Relaxed structures: C2/c Ba2ZnO3(001) on C2/m Al2O3(100)

1 cell of Ba2ZnO3(001) on 2 of Al2O3(100), with [100] along [010]; the film is strained by +0.1% and −1.0% in the plane and +0.5% along its normal. The learned potential PET-MAD placed the film on the substrate, for up to three pairs of terminations. DFT then relaxed up to 6 Å on each side of the interface, with the rest of the substrate held and the rest of the film rigid, and the same atoms of each slab alone.

The interface (32 Al, 12 Ba, 66 O and 6 Zn atoms), relaxed in r2SCAN+rVV10:
116
Lattice="-5.8057 0 0 -2.9028 -5.6097 0 0 0 53.76" pbc="T T F"
O -7.257 -4.471 6.546
O -4.354 -4.471 6.546
O -4.355 -1.299 6.571
O -1.452 -1.299 6.571
Al -5.805 -0.076 6.805
Al -2.903 -0.076 6.805
Al -7.256 -2.891 7.384
Al -4.354 -2.891 7.384
O -5.805 -2.907 8.4
O -2.902 -2.907 8.4
O -5.805 -0.051 8.623
O -2.902 -0.051 8.623
Al -4.354 -0.087 9.59
Al -1.451 -0.087 9.59
Al -5.805 -2.812 10.281
Al -2.902 -2.812 10.281
O -4.354 -1.645 10.374
O -1.451 -1.645 10.374
O -7.256 -4.156 10.479
O -4.353 -4.156 10.479
O -5.806 -2.974 12.227
O -2.903 -2.974 12.227
O -5.806 -5.504 12.355
O -2.903 -5.504 12.355
Al -7.257 -4.326 12.397
Al -4.354 -4.326 12.397
Al -5.806 -1.448 13.165
Al -2.903 -1.448 13.165
O -4.354 -1.497 14.147
O -1.451 -1.497 14.147
O -7.257 -4.204 14.256
O -4.354 -4.204 14.256
Al -5.806 -4.253 15.238
Al -2.903 -4.253 15.238
Al -4.354 -1.375 16.006
Al -1.451 -1.375 16.006
O -5.806 -0.197 16.048
O -2.903 -0.197 16.048
O -5.806 -2.727 16.176
O -2.903 -2.727 16.176
O -4.354 -1.549 17.929
O -1.451 -1.549 17.929
O -7.257 -4.079 18.057
O -4.354 -4.079 18.057
Al -5.806 -2.901 18.099
Al -2.903 -2.901 18.099
Al -4.354 -0.022 18.867
Al -1.451 -0.022 18.867
O -5.806 -0.072 19.849
O -2.903 -0.072 19.849
O -5.806 -2.779 19.958
O -2.903 -2.779 19.958
Al -7.257 -2.828 20.939
Al -4.354 -2.828 20.939
Al -5.806 -5.559 21.707
Al -2.903 -5.559 21.707
O -7.257 -4.381 21.749
O -4.354 -4.381 21.749
O -4.354 -1.302 21.878
O -1.451 -1.302 21.878
O -5.821 -0.125 23.635
O -2.889 -0.125 23.634
O -5.793 -2.638 23.754
O -2.918 -2.638 23.756
Al -4.356 -1.458 23.818
Al -1.452 -1.48 23.813
Al -5.753 -4.197 24.539
Al -2.959 -4.196 24.543
O -7.258 -4.241 25.412
O -4.358 -4.231 25.602
O -4.358 -1.368 25.704
O -1.452 -1.364 25.695
Al -5.812 -1.388 26.699
Al -2.901 -1.39 26.698
Al -7.252 -4.225 27.147
O -2.835 -2.962 27.542
O -2.827 -5.459 27.616
O -5.876 -5.449 27.594
O -5.889 -2.947 27.569
Al -4.366 -4.206 27.69
O -4.343 -4.054 29.525
Ba -7.474 -3.86 30.068
Ba -4.572 -1.854 30.845
O -2.036 -1.57 30.887
Zn -4.577 -5.291 30.973
O -2.897 -5.184 32.056
O -5.816 -4.125 32.121
Zn -7.098 -5.215 33.203
Ba -1.293 -1.885 33.387
O -3.978 -1.518 33.568
Ba -4.203 -4.033 34.291
O -7.254 -4.098 34.846
O -1.175 -0.694 35.677
Ba -4.193 -0.779 36.205
O -4.488 -3.312 36.941
Ba -7.092 -2.9 37.192
Zn -4.2 -5.209 37.317
O -8.378 -5.255 38.407
O -2.572 -0.658 38.413
Zn -6.755 -5.209 39.504
Ba -3.858 -2.9 39.629
O -6.464 -3.313 39.882
Ba -0.954 -0.78 40.618
O -3.973 -0.695 41.142
O -3.703 -4.096 41.977
Ba -6.727 -4.039 42.525
O -1.198 -1.502 43.24
Ba -3.821 -1.889 43.456
Zn -3.843 -5.187 43.633
O -5.107 -4.125 44.728
O -8.05 -5.14 44.751
Ba -6.371 -1.905 45.836
Zn -6.4 -5.23 45.89
O -3.163 -1.537 46.056
Ba -3.419 -3.844 46.924
O -6.75 -3.915 47.234

The strained slab of C2/c Ba2ZnO3(001) alone (12 Ba, 18 O and 6 Zn atoms), relaxed in r2SCAN+rVV10:
36
Lattice="-5.8057 0 0 -2.9028 -5.6097 0 0 0 30.72" pbc="T T F"
O -4.215 -3.907 6.542
Ba -7.53 -3.853 6.864
O -1.996 -1.548 7.723
Zn -4.566 -5.236 7.876
Ba -4.583 -1.9 7.954
O -2.921 -5.15 9.028
O -5.871 -4.125 9.039
Zn -7.123 -5.194 10.147
Ba -1.34 -1.888 10.31
O -3.963 -1.513 10.536
Ba -4.235 -4.052 11.25
O -7.267 -4.098 11.796
O -1.188 -0.694 12.627
Ba -4.206 -0.779 13.155
O -4.501 -3.312 13.89
Ba -7.105 -2.9 14.142
Zn -4.213 -5.209 14.267
O -8.391 -5.255 15.357
O -2.585 -0.658 15.363
Zn -6.768 -5.209 16.453
Ba -3.871 -2.899 16.579
O -6.477 -3.313 16.831
Ba -0.967 -0.78 17.568
O -3.986 -0.695 18.092
O -3.716 -4.096 18.927
Ba -6.74 -4.039 19.474
O -1.211 -1.501 20.19
Ba -3.834 -1.889 20.406
Zn -3.856 -5.187 20.583
O -8.063 -5.14 21.701
O -5.12 -4.125 21.678
Zn -6.414 -5.23 22.84
Ba -6.384 -1.905 22.786
O -3.176 -1.537 23.006
Ba -3.432 -3.843 23.874
O -6.764 -3.914 24.184
